Relaxed structures from a DFT study of a neutral Be atom on Ga's site in H-covered GaN(0001)

They can include metastable forms and reference structures, such as a clean host or a free molecule. Learned potentials proposed many of the starting structures, and made any amorphous part.

A slab (B3BeF9Ga59H18N60, net moment 1 μB), relaxed in r2SCAN+rVV10 with the first 45 atoms held:
150
Lattice="11.0051 0 0 -5.5026 9.5307 0 0 0 27.5" pbc="T T F"
F 0.544 0.077 6
F 2.546 1.078 6
F 7.915 2.021 6
F 6.047 3.254 6
F 8.049 4.255 6
F 2.412 5.198 6
F 0.545 6.431 6
F 2.546 7.432 6
F -3.091 8.375 6
B 1.834 0 6.457
B 7.337 3.177 6.457
B 1.834 6.354 6.457
H 7.337 0 6.987
H -0.917 1.588 6.987
H 4.586 1.588 6.987
H 1.834 3.177 6.987
H -0.917 4.765 6.987
H 4.585 4.765 6.987
H -3.668 6.354 6.987
H -0.917 7.942 6.987
H 4.585 7.942 6.987
N 1.834 0 7.997
N 7.337 0 7.997
N -0.917 1.588 7.997
N 4.586 1.588 7.997
N 1.834 3.177 7.997
N 7.337 3.177 7.997
N -0.917 4.765 7.997
N 4.585 4.765 7.997
N -3.668 6.354 7.997
N 1.834 6.354 7.997
N -0.917 7.942 7.997
N 4.585 7.942 7.997
Ga 3.668 0 8.635
Ga 9.171 0 8.635
Ga 0.917 1.588 8.635
Ga 6.42 1.588 8.635
Ga -1.834 3.177 8.635
Ga 3.668 3.177 8.635
Ga 0.917 4.765 8.635
Ga 6.42 4.765 8.635
Ga -1.834 6.354 8.635
Ga 3.668 6.354 8.635
Ga -4.585 7.942 8.635
Ga 0.917 7.942 8.635
N 9.172 0 10.57
N 0.912 1.592 10.578
N 6.418 1.583 10.578
N -1.827 3.177 10.578
N 3.669 3.177 10.57
N 0.912 4.761 10.578
N 6.417 4.771 10.578
N -1.833 6.354 10.57
N 3.674 6.355 10.577
N 0.913 7.948 10.579
N 6.416 7.937 10.579
N -1.828 9.53 10.577
Ga 1.835 -0.001 11.215
Ga 7.336 -0.001 11.228
Ga -0.918 1.591 11.233
Ga 4.587 1.584 11.227
Ga 1.831 3.177 11.222
Ga 7.339 3.177 11.215
Ga -0.918 4.763 11.233
Ga 4.587 4.77 11.227
Ga -3.669 6.354 11.228
Ga 1.835 6.354 11.215
Ga -0.917 7.944 11.232
Ga 4.586 7.941 11.232
N 1.836 -0.001 13.164
N 7.34 -0.001 13.166
N 4.586 1.584 13.167
N 10.085 1.589 13.175
N 1.832 3.177 13.159
N 7.341 3.177 13.164
N -0.92 4.765 13.175
N 4.586 4.77 13.167
N -3.666 6.354 13.166
N 1.836 6.355 13.164
N -0.919 7.942 13.174
N 4.583 7.942 13.174
Ga 3.666 -0.001 13.824
Ga 9.168 -0.001 13.822
Ga 0.919 1.589 13.808
Ga 6.423 1.587 13.808
Ga -1.835 3.177 13.83
Ga 3.666 3.177 13.794
Ga 0.919 4.764 13.808
Ga 6.423 4.766 13.808
Ga -1.837 6.354 13.822
Ga 3.666 6.354 13.824
Ga -4.584 7.94 13.813
Ga 0.918 7.945 13.813
N 0.92 1.593 15.748
N 6.424 1.586 15.747
N 3.664 3.177 15.722
N 0.92 4.761 15.748
N 6.424 4.768 15.747
N 3.667 0.001 15.781
N -1.833 3.177 15.788
N -1.839 6.355 15.761
N 3.667 6.353 15.781
N 0.917 7.949 15.751
N 6.42 7.935 15.751
N 3.664 9.53 15.761
Ga 7.334 0.002 16.448
Ga -0.899 1.564 16.406
Ga 4.599 1.617 16.379
Ga 1.839 3.177 16.423
Ga 7.311 3.177 16.401
Ga 4.599 4.737 16.379
Ga -0.899 4.79 16.406
Ga 1.803 6.357 16.397
Ga 7.334 6.352 16.448
Ga -0.905 7.923 16.408
Ga 4.598 7.962 16.408
Ga -3.699 9.528 16.397
N 4.534 1.71 18.348
N 1.951 3.177 18.348
N 4.534 4.644 18.348
N 7.319 0.021 18.359
N -0.879 1.572 18.364
N 7.32 3.177 18.358
N -0.88 4.782 18.364
N 7.319 6.332 18.359
N 1.807 6.36 18.35
N 4.585 7.932 18.365
N -0.917 7.952 18.366
N -3.696 9.524 18.35
Ga 3.667 0.056 18.624
Ga -1.824 3.177 18.64
Be 3.646 3.177 18.598
Ga 3.667 6.298 18.624
Ga 9.144 -0.001 19.109
Ga 0.986 1.631 19.098
Ga 6.382 1.598 19.098
Ga 0.986 4.723 19.098
Ga 6.381 4.755 19.098
Ga -1.862 6.354 19.109
Ga 6.429 7.914 19.113
Ga 0.927 7.97 19.113
H 3.394 3.177 20.294
H 0.964 1.62 20.647
H 6.346 1.597 20.647
H 0.964 4.733 20.647
H 6.346 4.757 20.647
H 9.174 0.004 20.657
H -1.831 6.35 20.657
H 0.92 7.931 20.66
H -4.583 7.954 20.66

A slab (B3BeF9Ga59H18N60), relaxed in r2SCAN+rVV10 with the first 45 atoms held:
150
Lattice="11.0051 0 0 -5.5026 9.5307 0 0 0 27.5" pbc="T T F"
F 0.544 0.077 6
F 2.546 1.078 6
F 7.915 2.021 6
F 6.047 3.254 6
F 8.049 4.255 6
F 2.412 5.198 6
F 0.545 6.431 6
F 2.546 7.432 6
F -3.091 8.375 6
B 1.834 0 6.457
B 7.337 3.177 6.457
B 1.834 6.354 6.457
H 7.337 0 6.987
H -0.917 1.588 6.987
H 4.586 1.588 6.987
H 1.834 3.177 6.987
H -0.917 4.765 6.987
H 4.585 4.765 6.987
H -3.668 6.354 6.987
H -0.917 7.942 6.987
H 4.585 7.942 6.987
N 1.834 0 7.997
N 7.337 0 7.997
N -0.917 1.588 7.997
N 4.586 1.588 7.997
N 1.834 3.177 7.997
N 7.337 3.177 7.997
N -0.917 4.765 7.997
N 4.585 4.765 7.997
N -3.668 6.354 7.997
N 1.834 6.354 7.997
N -0.917 7.942 7.997
N 4.585 7.942 7.997
Ga 3.668 0 8.635
Ga 9.171 0 8.635
Ga 0.917 1.588 8.635
Ga 6.42 1.588 8.635
Ga -1.834 3.177 8.635
Ga 3.668 3.177 8.635
Ga 0.917 4.765 8.635
Ga 6.42 4.765 8.635
Ga -1.834 6.354 8.635
Ga 3.668 6.354 8.635
Ga -4.585 7.942 8.635
Ga 0.917 7.942 8.635
N 3.675 0 10.575
N 9.172 0 10.572
N 0.912 1.595 10.577
N 6.418 1.584 10.577
N -1.828 3.177 10.579
N 3.668 3.179 10.569
N 0.913 4.761 10.58
N 6.416 4.77 10.58
N -1.834 6.352 10.569
N 3.675 6.354 10.579
N 0.915 7.947 10.577
N 6.415 7.936 10.577
Ga 1.833 0 11.209
Ga 7.335 0 11.228
Ga -0.917 1.591 11.233
Ga 4.587 1.588 11.225
Ga 1.833 3.177 11.228
Ga 7.338 3.176 11.217
Ga -0.917 4.763 11.233
Ga 4.585 4.768 11.233
Ga -3.67 6.354 11.229
Ga 1.836 6.354 11.217
Ga -0.916 7.943 11.225
Ga 4.586 7.94 11.233
N 1.833 0 13.152
N 7.336 0 13.167
N -0.919 1.59 13.176
N 4.585 1.59 13.16
N 1.836 3.175 13.167
N 7.339 3.176 13.167
N -0.92 4.764 13.176
N 4.582 4.766 13.176
N -3.666 6.355 13.168
N 1.837 6.354 13.167
N -0.917 7.94 13.16
N 4.584 7.94 13.176
Ga 3.666 -0.001 13.806
Ga 9.167 -0.001 13.817
Ga 0.923 1.584 13.815
Ga 6.415 1.586 13.815
Ga 3.668 3.17 13.82
Ga 9.169 3.176 13.831
Ga 0.919 4.763 13.812
Ga 6.422 4.767 13.811
Ga -1.834 6.359 13.82
Ga 3.666 6.353 13.831
Ga -4.58 7.947 13.816
Ga 0.913 7.943 13.815
N 3.669 0.001 15.729
N 6.424 4.772 15.75
N 9.168 0.002 15.754
N 0.927 1.587 15.752
N 6.413 1.585 15.752
N -1.834 3.179 15.791
N 3.669 3.169 15.755
N 0.92 4.764 15.751
N -1.833 6.366 15.756
N 3.669 6.355 15.791
N -4.575 7.949 15.753
N 0.911 7.95 15.752
Ga 1.848 0.004 16.433
Ga 7.334 0.004 16.438
Ga -0.892 1.564 16.403
Ga 4.58 1.579 16.434
Ga 1.838 3.177 16.438
Ga 7.303 3.174 16.403
Ga 4.6 4.735 16.403
Ga -0.903 4.8 16.406
Ga -3.665 6.361 16.438
Ga 1.801 6.363 16.403
Ga -0.92 7.957 16.433
Ga 4.609 7.971 16.406
N 7.338 0 18.345
N 1.833 3.178 18.345
N -3.666 6.359 18.345
N 1.964 0.002 18.357
N 4.52 1.474 18.355
N -0.888 1.564 18.359
N 7.3 3.165 18.358
N 4.593 4.728 18.358
N -0.913 4.801 18.361
N 1.798 6.367 18.359
N 4.615 7.963 18.361
N -0.98 8.056 18.356
Be -1.844 9.513 18.541
Ga 9.167 3.171 18.639
Ga 3.665 6.347 18.639
Ga 0.991 1.548 19.102
Ga 6.342 1.519 19.101
Ga 3.647 3.075 19.1
Ga 0.922 4.733 19.121
Ga 6.427 4.778 19.122
Ga -1.85 6.426 19.102
Ga -4.515 7.964 19.103
Ga 0.845 7.986 19.103
Ga 3.638 9.519 19.12
H 0.919 1.562 20.646
H 6.396 1.593 20.644
H 3.684 3.159 20.643
H -1.813 6.374 20.647
H 0.893 7.931 20.647
H -4.578 7.971 20.647
H 0.919 4.756 20.665
H 6.427 4.778 20.666
H 3.659 9.528 20.665

A slab (B3BeF9Ga59H18N60), relaxed in r2SCAN+rVV10 with the first 45 atoms held:
150
Lattice="11.0051 0 0 -5.5026 9.5307 0 0 0 27.5" pbc="T T F"
F 0.544 0.077 6
F 2.546 1.078 6
F 7.915 2.021 6
F 6.047 3.254 6
F 8.049 4.255 6
F 2.412 5.198 6
F 0.545 6.431 6
F 2.546 7.432 6
F -3.091 8.375 6
B 1.834 0 6.457
B 7.337 3.177 6.457
B 1.834 6.354 6.457
H 7.337 0 6.987
H -0.917 1.588 6.987
H 4.586 1.588 6.987
H 1.834 3.177 6.987
H -0.917 4.765 6.987
H 4.585 4.765 6.987
H -3.668 6.354 6.987
H -0.917 7.942 6.987
H 4.585 7.942 6.987
N 1.834 0 7.997
N 7.337 0 7.997
N -0.917 1.588 7.997
N 4.586 1.588 7.997
N 1.834 3.177 7.997
N 7.337 3.177 7.997
N -0.917 4.765 7.997
N 4.585 4.765 7.997
N -3.668 6.354 7.997
N 1.834 6.354 7.997
N -0.917 7.942 7.997
N 4.585 7.942 7.997
Ga 3.668 0 8.635
Ga 9.171 0 8.635
Ga 0.917 1.588 8.635
Ga 6.42 1.588 8.635
Ga -1.834 3.177 8.635
Ga 3.668 3.177 8.635
Ga 0.917 4.765 8.635
Ga 6.42 4.765 8.635
Ga -1.834 6.354 8.635
Ga 3.668 6.354 8.635
Ga -4.585 7.942 8.635
Ga 0.917 7.942 8.635
N 3.675 0 10.572
N 9.171 0 10.571
N 0.915 1.594 10.58
N 6.416 1.584 10.573
N -1.83 3.178 10.578
N 3.67 3.177 10.566
N 0.914 4.759 10.579
N 6.415 4.769 10.58
N -1.832 6.355 10.571
N 3.677 6.353 10.578
N 0.913 7.949 10.58
N 6.417 7.939 10.58
Ga 1.842 0.001 11.219
Ga 7.332 0.005 11.23
Ga -0.917 1.592 11.228
Ga 4.586 1.586 11.227
Ga 1.839 3.177 11.23
Ga 7.335 3.173 11.22
Ga -0.916 4.763 11.23
Ga 4.583 4.763 11.236
Ga 1.836 6.354 11.212
Ga 7.335 6.353 11.223
Ga 4.585 7.94 11.23
Ga -0.919 7.951 11.235
N 4.582 1.585 13.15
N 1.847 0.002 13.168
N 7.331 0.009 13.167
N 10.083 1.591 13.169
N 1.847 3.176 13.167
N 7.332 3.17 13.169
N -0.919 4.763 13.173
N 4.581 4.757 13.178
N -3.667 6.353 13.161
N 1.839 6.352 13.16
N 4.582 7.941 13.173
N -0.922 7.953 13.177
Ga 9.16 0.002 13.811
Ga 0.919 1.592 13.799
Ga 9.161 3.175 13.826
Ga 0.925 4.759 13.806
Ga 6.421 4.764 13.807
Ga 3.67 6.346 13.826
Ga -1.835 6.358 13.808
Ga -4.58 7.945 13.803
Ga 0.922 7.944 13.799
Ga 3.681 0.024 13.868
Ga 6.392 1.587 13.85
Ga 3.68 3.151 13.855
N 9.15 0.008 15.748
N 0.914 1.601 15.733
N 0.935 4.752 15.745
N 6.427 4.778 15.742
N -1.831 6.367 15.744
N 0.931 7.945 15.733
N -4.575 7.952 15.741
N 3.716 0.083 15.816
N 6.308 1.591 15.775
N 3.726 3.081 15.778
N 9.153 3.18 15.785
N 3.679 6.34 15.785
Ga 1.84 0.028 16.365
Ga 7.291 0.041 16.419
Ga -0.903 1.571 16.385
Be 4.62 1.649 16.384
Ga 1.892 3.158 16.419
Ga 7.263 3.152 16.386
Ga 4.602 4.69 16.386
Ga -0.895 4.795 16.386
Ga -3.663 6.363 16.429
Ga 1.812 6.357 16.386
Ga -0.895 7.962 16.365
Ga 4.601 7.976 16.386
N 4.624 1.655 18.173
N 1.823 0.019 18.323
N 7.341 0.01 18.33
N -0.9 1.579 18.342
N 1.841 3.186 18.33
N 7.317 3.194 18.343
N -0.898 4.8 18.344
N 4.611 4.757 18.343
N -3.659 6.37 18.338
N 1.818 6.364 18.342
N -0.895 7.942 18.323
N 4.606 7.976 18.344
Ga 3.705 0.063 18.488
Ga -1.835 3.186 18.611
Ga 3.677 6.358 18.611
Ga 6.38 1.572 19.045
Ga 3.674 3.135 19.044
Ga 9.14 0.007 19.098
Ga 0.939 1.611 19.097
Ga 0.939 4.741 19.099
Ga 6.436 4.793 19.108
Ga -1.847 6.378 19.095
Ga -4.558 7.943 19.096
Ga 0.925 7.973 19.097
H 9.172 0.011 20.644
H 0.915 1.591 20.642
H 6.341 1.59 20.593
H 3.709 3.109 20.593
H 0.927 4.772 20.645
H -1.814 6.377 20.641
H 0.921 7.941 20.642
H -4.575 7.971 20.641
H 6.433 4.788 20.654

A slab (B3BeF9Ga59H18N60, net moment 1 μB), relaxed in r2SCAN+rVV10 with the first 45 atoms held:
150
Lattice="11.0051 0 0 -5.5026 9.5307 0 0 0 27.5" pbc="T T F"
F 0.544 0.077 6
F 2.546 1.078 6
F 7.915 2.021 6
F 6.047 3.254 6
F 8.049 4.255 6
F 2.412 5.198 6
F 0.545 6.431 6
F 2.546 7.432 6
F -3.091 8.375 6
B 1.834 0 6.457
B 7.337 3.177 6.457
B 1.834 6.354 6.457
H 7.337 0 6.987
H -0.917 1.588 6.987
H 4.586 1.588 6.987
H 1.834 3.177 6.987
H -0.917 4.765 6.987
H 4.585 4.765 6.987
H -3.668 6.354 6.987
H -0.917 7.942 6.987
H 4.585 7.942 6.987
N 1.834 0 7.997
N 7.337 0 7.997
N -0.917 1.588 7.997
N 4.586 1.588 7.997
N 1.834 3.177 7.997
N 7.337 3.177 7.997
N -0.917 4.765 7.997
N 4.585 4.765 7.997
N -3.668 6.354 7.997
N 1.834 6.354 7.997
N -0.917 7.942 7.997
N 4.585 7.942 7.997
Ga 3.668 0 8.635
Ga 9.171 0 8.635
Ga 0.917 1.588 8.635
Ga 6.42 1.588 8.635
Ga -1.834 3.177 8.635
Ga 3.668 3.177 8.635
Ga 0.917 4.765 8.635
Ga 6.42 4.765 8.635
Ga -1.834 6.354 8.635
Ga 3.668 6.354 8.635
Ga -4.585 7.942 8.635
Ga 0.917 7.942 8.635
N 3.675 0.001 10.578
N 9.172 0.001 10.571
N 0.912 1.592 10.575
N 6.415 1.583 10.579
N -1.827 3.177 10.578
N 3.67 3.177 10.567
N 0.913 4.761 10.575
N 6.415 4.771 10.579
N -1.833 6.353 10.571
N 3.675 6.354 10.578
N 0.914 7.947 10.579
N 6.417 7.938 10.579
Ga 1.835 0.002 11.215
Ga 7.335 0 11.228
Ga -0.915 1.591 11.232
Ga 4.584 1.588 11.232
Ga 1.833 3.177 11.217
Ga 7.338 3.177 11.214
Ga -0.915 4.763 11.232
Ga 4.584 4.766 11.232
Ga 1.835 6.352 11.215
Ga 7.335 6.354 11.228
Ga -0.917 7.945 11.231
Ga 4.586 7.94 11.231
N 1.836 3.177 13.144
N 1.836 0.005 13.165
N 7.338 0 13.168
N -0.914 1.591 13.174
N 4.58 1.59 13.174
N 7.338 3.177 13.163
N -0.914 4.762 13.174
N 4.58 4.763 13.174
N 1.836 6.349 13.166
N -3.667 6.354 13.168
N -0.919 7.943 13.172
N 4.584 7.942 13.172
Ga 9.171 0.003 13.815
Ga 0.925 1.599 13.816
Ga 6.418 1.588 13.81
Ga 3.655 3.177 13.821
Ga 9.168 3.177 13.824
Ga 0.925 4.755 13.816
Ga 6.418 4.766 13.81
Ga -1.834 6.351 13.815
Ga 3.667 6.355 13.824
Ga -4.582 7.945 13.81
Ga 0.921 7.939 13.81
Ga -1.835 9.529 13.824
N 6.396 1.588 15.748
N 6.396 4.766 15.748
N 0.93 7.922 15.748
N -4.572 7.963 15.748
N 9.182 0.021 15.75
N 0.984 1.704 15.767
N 3.535 3.177 15.77
N 9.164 3.177 15.781
N 0.984 4.65 15.767
N -1.823 6.333 15.75
N 3.672 6.36 15.781
N -1.831 9.525 15.781
Be 1.834 3.177 16.025
Ga 7.336 0 16.424
Ga 1.807 0.057 16.377
Ga -0.854 1.593 16.376
Ga 4.551 1.64 16.376
Ga 7.299 3.177 16.387
Ga 4.551 4.714 16.376
Ga -0.854 4.76 16.376
Ga 1.807 6.297 16.377
Ga -3.669 6.354 16.424
Ga -0.898 7.91 16.387
Ga 4.605 7.975 16.387
N 7.337 0 18.335
N 4.601 1.61 18.34
N 10.1 1.565 18.34
N 7.314 3.177 18.347
N 4.601 4.743 18.34
N -0.905 4.789 18.34
N -3.669 6.354 18.335
N 1.808 6.355 18.341
N -0.906 7.923 18.346
N 4.597 7.962 18.346
N -3.695 9.529 18.341
Ga 3.668 0.001 18.61
Ga -1.832 3.177 18.61
N 1.834 3.177 18.578
Ga 3.668 6.352 18.61
Ga 0.902 1.561 19.107
Ga 6.437 1.564 19.093
Ga 3.7 3.177 19.106
Ga 0.902 4.792 19.107
Ga 6.437 4.79 19.093
Ga -1.864 6.357 19.092
Ga 6.432 7.915 19.093
Ga 0.93 7.97 19.093
Ga 3.638 9.528 19.092
H 9.174 0.008 20.64
H 6.411 1.586 20.641
H 6.411 4.767 20.641
H -1.831 6.346 20.64
H -4.579 7.949 20.641
H 0.923 7.936 20.641
H 0.879 1.521 20.66
H 3.746 3.177 20.659
H 0.879 4.832 20.66

A slab (B3BeF9Ga59H18N60), relaxed in r2SCAN+rVV10 with the first 45 atoms held:
150
Lattice="11.0051 0 0 -5.5026 9.5307 0 0 0 27.5" pbc="T T F"
F 0.544 0.077 6
F 2.546 1.078 6
F 7.915 2.021 6
F 6.047 3.254 6
F 8.049 4.255 6
F 2.412 5.198 6
F 0.545 6.431 6
F 2.546 7.432 6
F -3.091 8.375 6
B 1.834 0 6.457
B 7.337 3.177 6.457
B 1.834 6.354 6.457
H 7.337 0 6.987
H -0.917 1.588 6.987
H 4.586 1.588 6.987
H 1.834 3.177 6.987
H -0.917 4.765 6.987
H 4.585 4.765 6.987
H -3.668 6.354 6.987
H -0.917 7.942 6.987
H 4.585 7.942 6.987
N 1.834 0 7.997
N 7.337 0 7.997
N -0.917 1.588 7.997
N 4.586 1.588 7.997
N 1.834 3.177 7.997
N 7.337 3.177 7.997
N -0.917 4.765 7.997
N 4.585 4.765 7.997
N -3.668 6.354 7.997
N 1.834 6.354 7.997
N -0.917 7.942 7.997
N 4.585 7.942 7.997
Ga 3.668 0 8.635
Ga 9.171 0 8.635
Ga 0.917 1.588 8.635
Ga 6.42 1.588 8.635
Ga -1.834 3.177 8.635
Ga 3.668 3.177 8.635
Ga 0.917 4.765 8.635
Ga 6.42 4.765 8.635
Ga -1.834 6.354 8.635
Ga 3.668 6.354 8.635
Ga -4.585 7.942 8.635
Ga 0.917 7.942 8.635
N 3.678 0.011 10.579
N 9.173 0.001 10.57
N 0.921 1.601 10.58
N 6.407 1.587 10.579
N -1.825 3.178 10.575
N 3.67 3.178 10.55
N 0.921 4.754 10.579
N 6.407 4.769 10.58
N 3.678 6.346 10.578
N -1.833 6.355 10.57
N 0.913 7.949 10.576
N 6.416 7.937 10.576
Ga 1.838 0.004 11.207
Ga 7.331 0.008 11.221
Ga -0.908 1.594 11.227
Ga 7.337 3.178 11.207
Ga -0.908 4.763 11.227
Ga 7.331 6.348 11.221
Ga 1.837 6.354 11.207
Ga 4.583 7.933 11.226
Ga -0.92 7.954 11.226
Ga 4.572 1.614 11.27
Ga 1.864 3.179 11.264
Ga 4.571 4.744 11.268
N 7.328 0.014 13.158
N -0.901 1.591 13.168
N 4.527 1.684 13.201
N 1.95 3.176 13.191
N 7.346 3.176 13.153
N 4.529 4.673 13.199
N -0.901 4.761 13.168
N 7.327 6.338 13.158
N 1.833 6.358 13.153
N 4.575 7.924 13.168
N -0.928 7.959 13.168
N -3.669 9.525 13.153
Ga 3.669 0.053 13.802
Ga 0.965 1.619 13.785
Ga 6.371 1.609 13.785
Ga -1.834 3.174 13.808
Be 3.657 3.162 13.808
Ga 0.965 4.729 13.785
Ga 6.371 4.738 13.785
Ga 3.667 6.295 13.802
Ga -1.838 6.351 13.795
Ga 0.916 7.945 13.79
Ga 6.419 7.935 13.79
Ga 3.663 9.529 13.795
N 3.66 3.177 15.602
N 9.167 0.002 15.734
N 0.922 1.593 15.726
N 6.424 1.587 15.728
N 0.92 4.765 15.727
N 6.422 4.769 15.727
N -1.84 6.355 15.734
N -4.583 7.937 15.729
N 0.919 7.951 15.729
N 3.666 0.002 15.767
N -1.833 3.179 15.77
N 3.665 6.355 15.767
Ga 4.581 1.654 16.322
Ga 4.579 4.708 16.321
Ga 1.805 0.005 16.367
Ga 7.334 0.01 16.414
Ga -0.894 1.569 16.369
Ga 1.877 3.183 16.369
Ga 7.307 3.18 16.37
Ga -0.894 4.793 16.37
Ga 1.804 6.357 16.367
Ga 7.333 6.352 16.414
Ga -0.902 7.925 16.368
Ga 4.6 7.967 16.369
N 1.811 0 18.326
N 7.338 0.001 18.326
N -0.902 1.568 18.329
N 4.597 1.62 18.299
N 1.843 3.179 18.294
N 7.315 3.178 18.331
N 4.598 4.735 18.297
N -0.903 4.788 18.33
N -3.668 6.355 18.326
N 1.81 6.356 18.326
N -0.903 7.924 18.329
N 4.599 7.962 18.33
Ga 3.673 0.009 18.58
Ga -1.833 3.176 18.603
Ga 3.672 6.342 18.58
Ga 0.937 1.615 19.074
Ga 6.42 1.566 19.075
Ga 3.644 3.173 19.07
Ga 0.936 4.735 19.073
Ga 6.42 4.782 19.075
Ga -1.859 6.352 19.088
Ga 6.431 7.92 19.088
Ga 0.93 7.96 19.089
Ga 3.644 9.526 19.088
H 9.177 0.002 20.634
H 0.931 1.607 20.621
H 6.392 1.589 20.622
H 3.672 3.179 20.616
H 0.929 4.75 20.62
H 6.39 4.768 20.622
H -1.831 6.354 20.634
H 0.917 7.937 20.635
H -4.585 7.95 20.634

A slab (B3BeF9Ga59H18N60), relaxed in r2SCAN+rVV10 with the first 45 atoms held:
150
Lattice="11.0051 0 0 -5.5026 9.5307 0 0 0 27.5" pbc="T T F"
F 0.544 0.077 6
F 2.546 1.078 6
F 7.915 2.021 6
F 6.047 3.254 6
F 8.049 4.255 6
F 2.412 5.198 6
F 0.545 6.431 6
F 2.546 7.432 6
F -3.091 8.375 6
B 1.834 0 6.457
B 7.337 3.177 6.457
B 1.834 6.354 6.457
H 7.337 0 6.987
H -0.917 1.588 6.987
H 4.586 1.588 6.987
H 1.834 3.177 6.987
H -0.917 4.765 6.987
H 4.585 4.765 6.987
H -3.668 6.354 6.987
H -0.917 7.942 6.987
H 4.585 7.942 6.987
N 1.834 0 7.997
N 7.337 0 7.997
N -0.917 1.588 7.997
N 4.586 1.588 7.997
N 1.834 3.177 7.997
N 7.337 3.177 7.997
N -0.917 4.765 7.997
N 4.585 4.765 7.997
N -3.668 6.354 7.997
N 1.834 6.354 7.997
N -0.917 7.942 7.997
N 4.585 7.942 7.997
Ga 3.668 0 8.635
Ga 9.171 0 8.635
Ga 0.917 1.588 8.635
Ga 6.42 1.588 8.635
Ga -1.834 3.177 8.635
Ga 3.668 3.177 8.635
Ga 0.917 4.765 8.635
Ga 6.42 4.765 8.635
Ga -1.834 6.354 8.635
Ga 3.668 6.354 8.635
Ga -4.585 7.942 8.635
Ga 0.917 7.942 8.635
N 3.676 0.002 10.557
N 9.174 0.001 10.568
N 0.92 1.588 10.58
N 6.408 1.583 10.579
N -1.827 3.178 10.578
N 3.672 3.17 10.571
N 0.913 4.763 10.576
N 6.415 4.77 10.576
N -1.83 6.364 10.572
N 3.676 6.355 10.578
N -4.582 7.945 10.58
N 0.905 7.95 10.58
Ga 7.335 0.001 11.219
Ga -0.908 1.592 11.227
Ga 1.834 3.177 11.219
Ga 7.334 3.172 11.211
Ga -0.919 4.772 11.227
Ga 4.583 4.762 11.227
Ga -3.668 6.357 11.219
Ga 1.832 6.362 11.211
Ga 4.595 7.942 11.227
Ga 1.865 0.002 11.254
Ga 4.572 1.563 11.268
Ga -0.93 7.972 11.269
N 1.949 -0.001 13.191
N 4.529 1.492 13.197
N -0.902 1.588 13.169
N 1.832 3.182 13.153
N 7.329 3.161 13.159
N 4.576 4.749 13.168
N -0.928 4.78 13.168
N 7.335 6.348 13.153
N 1.827 6.368 13.16
N 4.602 7.941 13.168
N -0.975 8.04 13.2
N 1.842 9.53 13.153
Ga 0.964 1.556 13.785
Ga 6.371 1.558 13.786
Ga 3.666 3.118 13.79
Ga 9.168 3.174 13.81
Ga 0.916 4.765 13.792
Ga 6.419 4.761 13.792
Ga -1.835 6.406 13.791
Ga 3.665 6.351 13.81
Ga -4.538 7.969 13.786
Ga 0.869 7.965 13.785
Be -1.842 9.518 13.807
Ga 3.668 9.528 13.797
N 3.668 0 15.644
N 9.17 0.002 15.735
N 0.922 1.597 15.728
N 6.424 1.583 15.728
N 3.662 3.177 15.731
N 0.92 4.765 15.732
N 6.423 4.769 15.731
N -1.84 6.356 15.731
N -4.579 7.938 15.728
N 0.923 7.95 15.728
N -1.834 3.179 15.772
N 3.67 6.355 15.772
Ga 1.85 0.006 16.322
Ga 4.581 1.579 16.323
Ga -0.92 7.959 16.322
Ga 7.338 0.003 16.413
Ga -0.892 1.566 16.372
Ga 1.837 3.18 16.413
Ga 7.304 3.174 16.372
Ga 4.6 4.736 16.371
Ga -0.902 4.801 16.373
Ga -3.665 6.359 16.413
Ga 1.802 6.363 16.372
Ga 4.61 7.973 16.373
N 1.814 0.001 18.302
N 7.339 0.001 18.325
N -0.904 1.568 18.332
N 4.596 1.606 18.301
N 1.834 3.18 18.325
N 7.312 3.178 18.332
N 4.6 4.744 18.331
N -0.904 4.787 18.333
N -3.668 6.354 18.325
N 1.81 6.355 18.333
N -0.905 7.925 18.302
N 4.599 7.964 18.333
Ga 9.17 3.175 18.603
Ga 3.668 6.352 18.603
Ga -1.835 9.528 18.589
Ga 0.935 1.6 19.077
Ga 6.419 1.562 19.076
Ga 3.646 3.163 19.075
Ga 0.928 4.741 19.091
Ga 6.431 4.785 19.091
Ga -1.856 6.36 19.076
Ga -4.568 7.926 19.077
Ga 0.918 7.963 19.077
Ga 3.642 9.528 19.09
H 9.172 0 20.637
H 0.929 1.569 20.624
H 6.396 1.59 20.623
H 3.682 3.157 20.622
H 0.917 4.766 20.638
H 6.421 4.767 20.638
H -1.822 6.375 20.623
H 0.895 7.943 20.624
H -4.573 7.964 20.624
